Relaxed crystal structures

KInSe2 (Fdd2), relaxed in r2SCAN+rVV10:
{"group": "Fdd2", "cell": {"a": 11.143, "b": 9.654, "c": 9.325}, "sites": [["K", "8a", 0, 0, 0], ["In", "8a", 0, 0, 0.4426], ["Se", "16b", 0.2848, 0.9747, 0.0434]]}
